Relaxed point defects in GeN2 (Pa-3)

Each is one defect in a periodic cell, named by the atoms that it adds and removes. Nearby atoms may have rearranged, and its site needn't be the most stable one. Unless it was free, the lattice is the bulk crystal's, which may come from another functional.

V in place of one Ge atom (Ge35N72V, charge +1), loosely relaxed in r2SCAN:
108
Lattice="0 -4.6783 -9.3565 -9.3565 0 4.6783 -4.6783 9.3565 0" pbc="T T T"
V -0.002 -4.677 -9.353
N -2.75 -2.757 -7.44
N -4.256 -0.422 -7.438
N -4.281 4.274 -7.444
Ge -4.676 -2.339 -7.02
Ge -2.339 -0.001 -7.016
Ge -4.682 2.322 -7.007
Ge -7.027 4.68 -7.002
N -5.091 -4.261 -6.6
N -6.595 -1.925 -6.6
N -1.918 -1.923 -6.603
N -5.096 0.414 -6.601
N -6.6 2.759 -6.604
N -5.094 5.095 -6.591
N -7.44 -4.285 -5.083
N -8.936 -1.911 -5.1
N -4.257 -1.922 -5.1
N -7.435 0.42 -5.101
N -2.757 0.419 -5.097
N -8.933 2.758 -5.101
N -4.257 2.755 -5.097
N -7.431 5.098 -5.096
Ge -7.005 -2.326 -4.678
Ge -2.338 -2.34 -4.677
Ge -9.354 0.006 -4.679
Ge -4.676 -0.003 -4.68
Ge -11.678 2.329 -4.675
Ge -7.016 2.337 -4.677
Ge -9.348 4.679 -4.68
Ge -4.673 4.673 -4.672
N -9.754 -2.765 -4.289
N -5.093 -2.759 -4.261
N -11.274 -0.419 -4.26
N -6.597 -0.419 -4.26
N -1.917 -0.421 -4.262
N -9.77 1.924 -4.26
N -5.096 1.918 -4.262
N -11.265 4.257 -4.261
N -6.594 4.256 -4.259
N -5.096 6.598 -4.261
N -7.433 -2.759 -2.759
N -8.937 -0.42 -2.76
N -4.26 -0.421 -2.757
N -12.114 1.923 -2.758
N -7.434 1.918 -2.759
N -2.752 1.918 -2.76
N -8.932 4.258 -2.759
N -4.255 4.257 -2.756
N -7.431 6.598 -2.757
Ge -4.675 7.005 -2.355
Ge -9.353 -2.332 -2.325
Ge -7.015 0.001 -2.34
Ge -2.352 -0.004 -2.349
Ge -9.351 2.338 -2.34
Ge -4.68 2.336 -2.341
Ge -11.679 4.677 -2.332
Ge -7.015 4.673 -2.341
Ge -9.353 7.016 -2.341
N -6.597 -1.924 -1.923
N -9.775 0.416 -1.924
N -5.098 0.417 -1.922
N -11.277 2.755 -1.922
N -6.597 2.756 -1.921
N -1.916 2.751 -1.924
N -9.771 5.096 -1.924
N -5.094 5.094 -1.921
N -6.596 7.434 -1.92
N -8.935 -1.923 -0.42
N -7.436 0.418 -0.422
N -2.765 0.417 -0.419
N -8.935 2.756 -0.419
N -4.26 2.751 -0.421
N -12.112 5.096 -0.418
N -7.433 5.092 -0.421
N -2.757 5.093 -0.421
N -8.938 7.433 -0.42
N -4.273 7.442 -0.397
Ge -9.355 0.002 -0.008
Ge -4.683 -0.005 -0.001
Ge -11.694 2.338 -0.002
Ge -7.015 2.336 -0.004
Ge -2.354 2.348 -0.007
Ge -9.354 4.676 -0.002
Ge -4.676 4.67 -0.002
Ge -11.692 7.014 -0.002
Ge -7.026 6.999 -0.003
N -6.599 -0.424 0.416
N -9.773 1.918 0.417
N -5.097 1.916 0.42
N -11.272 4.256 0.417
N -6.595 4.254 0.42
N -9.773 6.595 0.419
N -5.094 6.589 0.417
N -6.59 8.96 0.402
N -8.936 -0.42 1.911
N -7.43 1.916 1.922
N -8.934 4.261 1.919
N -12.11 6.597 1.923
N -7.435 6.599 1.919
N -8.936 8.935 1.919
Ge -7.003 -0.005 2.324
Ge -9.347 2.354 2.325
Ge -11.691 4.676 2.335
Ge -7.015 4.676 2.338
Ge -9.354 7.014 2.339
N -9.746 0.398 2.766
N -9.775 5.097 2.757
N -11.278 7.432 2.759

V in place of one Ge atom (Ge35N72V, charge -1, atomic moments summing to 1.8 μB), relaxed in r2SCAN:
108
Lattice="0 -4.6783 -9.3565 -9.3565 0 4.6783 -4.6783 9.3565 0" pbc="T T T"
N -2.756 -2.76 -7.432
N -4.257 -0.423 -7.434
N -4.245 4.249 -7.402
Ge -4.674 -2.344 -7.016
Ge -2.336 -0.003 -7.022
Ge -4.669 2.349 -7.022
Ge -7.01 4.67 -7.033
N -5.094 -4.262 -6.602
N -6.594 -1.915 -6.604
N -1.922 -1.92 -6.593
N -5.094 0.419 -6.599
N -6.597 2.75 -6.598
N -5.093 5.088 -6.575
N -7.401 -4.25 -5.105
N -8.939 -1.899 -5.098
N -4.254 -1.922 -5.096
N -7.429 0.419 -5.098
N -2.758 0.418 -5.102
N -8.933 2.751 -5.1
N -4.258 2.75 -5.092
N -7.436 5.093 -5.1
Ge -7.017 -2.355 -4.683
Ge -2.334 -2.341 -4.68
Ge -9.353 -0.003 -4.681
Ge -4.675 -0.004 -4.68
Ge -11.707 2.342 -4.686
Ge -7.014 2.335 -4.682
Ge -9.354 4.675 -4.679
Ge -4.678 4.678 -4.679
N -5.089 -2.758 -4.255
N -11.275 -0.421 -4.262
N -6.594 -0.427 -4.262
N -1.92 -0.424 -4.267
N -9.775 1.917 -4.262
N -5.095 1.915 -4.254
N -11.25 4.257 -4.266
N -6.6 4.253 -4.257
N -5.093 6.6 -4.254
N -9.778 -2.727 -4.25
N -7.432 -2.759 -2.757
N -8.93 -0.416 -2.756
N -4.254 -0.419 -2.759
N -12.105 1.916 -2.76
N -7.433 1.919 -2.761
N -2.762 1.923 -2.761
N -8.931 4.258 -2.755
N -4.26 4.255 -2.761
N -7.434 6.596 -2.761
Ge -9.359 -2.345 -2.353
Ge -7.015 -0.003 -2.343
Ge -2.324 0.003 -2.339
Ge -9.355 2.339 -2.343
Ge -4.675 2.336 -2.338
Ge -11.706 4.672 -2.342
Ge -7.015 4.677 -2.338
Ge -9.354 7.015 -2.341
Ge -4.672 7.019 -2.328
N -6.596 -1.921 -1.92
N -9.77 0.419 -1.92
N -5.099 0.416 -1.925
N -11.269 2.751 -1.919
N -6.598 2.756 -1.92
N -1.926 2.758 -1.921
N -9.776 5.093 -1.921
N -5.1 5.09 -1.925
N -6.598 7.434 -1.923
N -8.937 -1.925 -0.427
N -7.43 0.421 -0.423
N -2.78 0.417 -0.415
N -8.935 2.759 -0.427
N -4.255 2.758 -0.418
N -12.11 5.098 -0.414
N -7.436 5.101 -0.419
N -2.755 5.096 -0.419
N -8.941 7.432 -0.426
N -4.251 7.401 -0.431
Ge -9.353 -0.003 -0.002
Ge -4.675 0 -0.001
Ge -11.693 2.337 -0.001
Ge -7.017 2.34 0.001
Ge -2.322 2.332 0.006
Ge -9.355 4.678 -0.001
Ge -4.677 4.678 0
Ge -11.696 7.015 -0.001
Ge -7.012 7.029 0.002
N -6.594 -0.419 0.419
N -9.772 1.924 0.411
N -5.097 1.923 0.419
N -11.272 4.256 0.421
N -6.6 4.255 0.417
N -9.775 6.597 0.415
N -5.09 6.573 0.417
N -6.629 8.925 0.424
N -8.936 -0.414 1.894
N -7.433 1.924 1.917
N -8.937 4.256 1.919
N -12.108 6.594 1.913
N -7.436 6.59 1.923
N -8.935 8.936 1.921
Ge -9.361 2.326 2.341
Ge -11.694 4.677 2.341
Ge -7.016 4.676 2.338
Ge -9.356 7.017 2.336
Ge -7.019 0.004 2.352
N -9.784 0.426 2.721
N -9.775 5.098 2.754
N -11.274 7.434 2.751
V -14.033 9.354 4.677

V in place of one Ge atom (Ge35N72V, charge -3, atomic moments summing to 1.8 μB), loosely relaxed in r2SCAN:
108
Lattice="0 -4.6783 -9.3565 -9.3565 0 4.6783 -4.6783 9.3565 0" pbc="T T T"
N -2.759 -2.762 -7.428
N -4.259 -0.426 -7.433
N -4.233 4.225 -7.377
Ge -4.675 -2.346 -7.015
Ge -2.336 -0.003 -7.025
Ge -4.666 2.356 -7.025
Ge -7.006 4.665 -7.041
N -5.091 -4.261 -6.602
N -6.595 -1.911 -6.606
N -1.924 -1.921 -6.589
N -5.091 0.418 -6.598
N -6.596 2.745 -6.596
N -5.087 5.081 -6.566
N -7.376 -4.238 -5.129
N -8.946 -1.892 -5.089
N -4.252 -1.921 -5.091
N -7.427 0.415 -5.099
N -2.758 0.413 -5.105
N -8.932 2.749 -5.097
N -4.258 2.748 -5.081
N -7.438 5.089 -5.101
Ge -7.027 -2.371 -4.687
Ge -2.33 -2.341 -4.678
Ge -9.353 -0.004 -4.682
Ge -4.674 -0.005 -4.679
Ge -11.716 2.346 -4.692
Ge -7.013 2.334 -4.684
Ge -2.338 2.338 -4.679
Ge -9.355 4.673 -4.68
Ge -4.679 4.68 -4.677
N -5.086 -2.758 -4.256
N -11.274 -0.418 -4.259
N -6.592 -0.429 -4.261
N -1.919 -0.422 -4.268
N -9.775 1.914 -4.267
N -5.095 1.911 -4.251
N -11.241 4.264 -4.27
N -6.603 4.257 -4.255
N -5.09 6.603 -4.252
N -9.801 -2.703 -4.236
N -7.436 -2.763 -2.762
N -8.93 -0.413 -2.755
N -4.253 -0.418 -2.76
N -12.101 1.914 -2.761
N -7.433 1.919 -2.762
N -2.765 1.925 -2.761
N -8.931 4.26 -2.754
N -4.265 4.254 -2.762
N -7.43 6.599 -2.757
Ge -9.363 -2.356 -2.365
Ge -11.719 4.668 -2.352
Ge -7.015 -0.005 -2.345
Ge -2.31 0.008 -2.329
Ge -9.356 2.341 -2.347
Ge -4.674 2.335 -2.335
Ge -7.015 4.68 -2.336
Ge -9.354 7.016 -2.341
Ge -4.667 7.03 -2.314
N -6.6 -1.924 -1.923
N -9.766 0.421 -1.918
N -5.098 0.415 -1.926
N -11.265 2.75 -1.919
N -6.598 2.756 -1.919
N -1.929 2.761 -1.919
N -9.776 5.094 -1.921
N -5.101 5.089 -1.925
N -6.594 7.439 -1.919
N -8.938 -1.927 -0.429
N -7.428 0.418 -0.427
N -2.789 0.41 -0.41
N -8.935 2.763 -0.43
N -4.255 2.76 -0.413
N -12.112 5.097 -0.412
N -7.437 5.103 -0.42
N -2.754 5.09 -0.42
N -8.942 7.433 -0.426
N -4.229 7.377 -0.444
Ge -9.351 -0.005 -0.002
Ge -4.674 0.001 -0.001
Ge -7.018 2.342 0.002
Ge -2.314 2.327 0.01
Ge -9.356 4.681 -0.002
Ge -4.676 4.678 0
Ge -11.698 7.015 -0.002
Ge -7.002 7.045 0.007
N -6.592 -0.413 0.42
N -9.773 1.927 0.4
N -5.099 1.925 0.417
N -11.272 4.261 0.424
N -6.603 4.26 0.418
N -9.776 6.597 0.409
N -5.084 6.565 0.41
N -6.653 8.912 0.449
N -8.942 -0.407 1.885
N -7.435 1.928 1.914
N -8.939 4.255 1.916
N -12.106 6.595 1.908
N -7.436 6.584 1.924
N -8.939 8.935 1.921
Ge -9.365 2.318 2.345
Ge -11.695 4.678 2.345
Ge -7.015 4.676 2.338
Ge -9.356 7.019 2.335
Ge -7.024 0.009 2.361
N -9.797 0.449 2.697
N -11.271 7.436 2.747
N -9.772 5.099 2.751
V -14.032 9.354 4.677

V in place of one Ge atom (Ge35N72V, charge -2, atomic moments summing to 2.6 μB), relaxed in r2SCAN:
108
Lattice="0 -4.6783 -9.3565 -9.3565 0 4.6783 -4.6783 9.3565 0" pbc="T T T"
N -2.759 -2.761 -7.428
N -4.255 -0.426 -7.433
N -4.232 4.226 -7.377
Ge -4.675 -2.346 -7.015
Ge -2.335 -0.003 -7.025
Ge -4.666 2.356 -7.025
Ge -7.006 4.666 -7.04
N -5.093 -4.262 -6.603
N -6.594 -1.91 -6.607
N -1.924 -1.921 -6.589
N -5.093 0.417 -6.599
N -6.596 2.745 -6.594
N -5.09 5.081 -6.567
N -7.377 -4.236 -5.127
N -8.946 -1.892 -5.094
N -4.252 -1.921 -5.093
N -7.427 0.42 -5.098
N -2.759 0.417 -5.104
N -8.929 2.749 -5.1
N -4.256 2.748 -5.084
N -7.435 5.093 -5.098
Ge -7.026 -2.369 -4.687
Ge -2.331 -2.34 -4.678
Ge -9.353 -0.003 -4.68
Ge -4.675 -0.005 -4.679
Ge -11.715 2.346 -4.691
Ge -7.011 2.334 -4.682
Ge -9.353 4.675 -4.679
Ge -4.678 4.68 -4.678
N -5.085 -2.756 -4.251
N -11.276 -0.42 -4.261
N -6.594 -0.431 -4.263
N -1.922 -0.426 -4.271
N -9.773 1.917 -4.263
N -11.241 4.261 -4.271
N -6.602 4.253 -4.254
N -9.801 -2.703 -4.236
N -5.093 1.914 -4.248
N -5.091 6.603 -4.249
N -7.436 -2.763 -2.762
N -8.926 -0.413 -2.754
N -4.251 -0.419 -2.759
N -12.101 1.914 -2.761
N -7.432 1.919 -2.761
N -2.765 1.925 -2.761
N -8.929 4.26 -2.753
N -4.262 4.254 -2.762
N -7.43 6.599 -2.757
Ge -9.362 -2.355 -2.365
Ge -11.719 4.668 -2.351
Ge -7.015 -0.005 -2.345
Ge -2.31 0.007 -2.33
Ge -9.355 2.34 -2.345
Ge -4.675 2.335 -2.335
Ge -7.015 4.679 -2.335
Ge -9.355 7.015 -2.34
Ge -4.668 7.03 -2.316
N -6.6 -1.924 -1.924
N -9.768 0.421 -1.919
N -5.101 0.414 -1.927
N -11.265 2.75 -1.92
N -6.598 2.755 -1.919
N -1.929 2.761 -1.92
N -9.778 5.093 -1.921
N -5.103 5.088 -1.927
N -6.595 7.438 -1.919
N -8.938 -1.928 -0.431
N -7.428 0.422 -0.426
N -2.789 0.413 -0.41
N -8.936 2.761 -0.433
N -4.257 2.757 -0.417
N -12.109 5.1 -0.41
N -7.436 5.105 -0.418
N -2.754 5.094 -0.419
N -8.945 7.43 -0.43
N -4.229 7.377 -0.445
Ge -9.353 -0.006 -0.003
Ge -4.677 -0.001 -0.001
Ge -11.693 2.337 -0.001
Ge -7.019 2.341 0.002
Ge -2.315 2.328 0.01
Ge -9.354 4.679 -0.002
Ge -4.677 4.677 -0.001
Ge -11.699 7.015 -0.003
Ge -7.004 7.043 0.007
N -6.595 -0.418 0.417
N -9.774 1.927 0.403
N -5.101 1.925 0.419
N -11.271 4.257 0.423
N -6.603 4.254 0.417
N -9.777 6.596 0.413
N -5.084 6.566 0.413
N -6.654 8.911 0.446
N -8.94 -0.407 1.886
N -7.434 1.929 1.914
N -8.938 4.257 1.919
N -12.106 6.595 1.908
N -7.436 6.585 1.926
N -8.937 8.936 1.923
Ge -9.365 2.318 2.344
Ge -11.695 4.677 2.345
Ge -7.015 4.676 2.338
Ge -9.355 7.02 2.335
Ge -7.024 0.009 2.36
N -9.797 0.448 2.697
N -11.271 7.435 2.746
N -9.775 5.101 2.752
V -14.032 9.354 4.677

V in place of one Ge atom (Ge35N72V, atomic moments summing to 0.9 μB), loosely relaxed in r2SCAN:
108
Lattice="0 -4.6783 -9.3565 -9.3565 0 4.6783 -4.6783 9.3565 0" pbc="T T T"
N -2.752 -2.757 -7.435
N -4.253 -0.42 -7.435
N -4.26 4.259 -7.421
Ge -4.675 -2.335 -7.02
Ge -2.335 0 -7.021
Ge -4.674 2.333 -7.015
Ge -7.016 4.676 -7.016
N -5.093 -4.258 -6.602
N -6.592 -1.919 -6.604
N -1.919 -1.919 -6.597
N -5.094 0.417 -6.598
N -6.596 2.755 -6.6
N -5.089 5.096 -6.586
N -7.41 -4.257 -5.089
N -8.936 -1.905 -5.1
N -4.252 -1.921 -5.098
N -7.43 0.421 -5.099
N -2.754 0.42 -5.101
N -8.929 2.758 -5.102
N -4.256 2.754 -5.095
N -7.429 5.098 -5.1
Ge -7.009 -2.338 -4.681
Ge -2.333 -2.34 -4.677
Ge -9.352 0.002 -4.681
Ge -4.673 -0.001 -4.681
Ge -11.685 2.334 -4.681
Ge -7.014 2.339 -4.679
Ge -9.344 4.678 -4.681
Ge -4.671 4.675 -4.674
N -5.087 -2.758 -4.259
N -9.764 -2.745 -4.267
N -11.271 -0.419 -4.261
N -6.593 -0.421 -4.26
N -1.917 -0.42 -4.264
N -9.768 1.922 -4.264
N -5.095 1.918 -4.259
N -11.251 4.257 -4.262
N -6.592 4.257 -4.26
N -5.092 6.598 -4.26
N -7.432 -2.758 -2.759
N -8.931 -0.418 -2.76
N -4.259 -0.42 -2.761
N -12.107 1.921 -2.759
N -7.432 1.92 -2.76
N -2.756 1.923 -2.762
N -8.929 4.259 -2.758
N -4.254 4.256 -2.758
N -7.432 6.598 -2.76
Ge -9.353 -2.335 -2.338
Ge -7.014 0 -2.341
Ge -2.346 -0.001 -2.346
Ge -9.351 2.339 -2.343
Ge -4.677 2.337 -2.339
Ge -11.682 4.677 -2.334
Ge -7.012 4.676 -2.342
Ge -9.352 7.017 -2.34
Ge -4.674 7.012 -2.343
N -6.596 -1.922 -1.922
N -9.77 0.419 -1.924
N -5.098 0.418 -1.925
N -11.27 2.755 -1.92
N -6.595 2.757 -1.921
N -1.92 2.756 -1.922
N -9.768 5.097 -1.922
N -5.094 5.093 -1.922
N -6.595 7.435 -1.923
N -8.932 -1.922 -0.423
N -7.433 0.42 -0.423
N -2.773 0.419 -0.417
N -8.934 2.757 -0.424
N -4.259 2.755 -0.42
N -12.109 5.098 -0.417
N -7.433 5.097 -0.423
N -2.753 5.095 -0.422
N -8.937 7.434 -0.421
N -4.264 7.421 -0.413
Ge -9.354 0 -0.008
Ge -4.681 -0.002 -0.004
Ge -11.693 2.34 -0.003
Ge -7.014 2.339 -0.003
Ge -2.343 2.343 0
Ge -9.353 4.677 -0.002
Ge -4.672 4.674 0
Ge -11.692 7.016 -0.003
Ge -7.016 7.014 -0.001
N -6.596 -0.421 0.417
N -9.773 1.921 0.413
N -5.098 1.919 0.42
N -11.27 4.258 0.42
N -6.595 4.257 0.416
N -9.773 6.597 0.418
N -5.091 6.579 0.42
N -6.615 8.933 0.407
N -8.941 -0.418 1.904
N -7.431 1.922 1.917
N -8.932 4.26 1.916
N -12.108 6.598 1.917
N -7.435 6.595 1.922
N -8.937 8.938 1.918
Ge -7.014 0 2.334
Ge -9.352 2.342 2.334
Ge -11.691 4.678 2.339
Ge -7.012 4.677 2.337
Ge -9.351 7.016 2.339
N -9.769 0.418 2.741
N -9.772 5.098 2.754
N -11.274 7.435 2.755
V -9.352 0 4.677
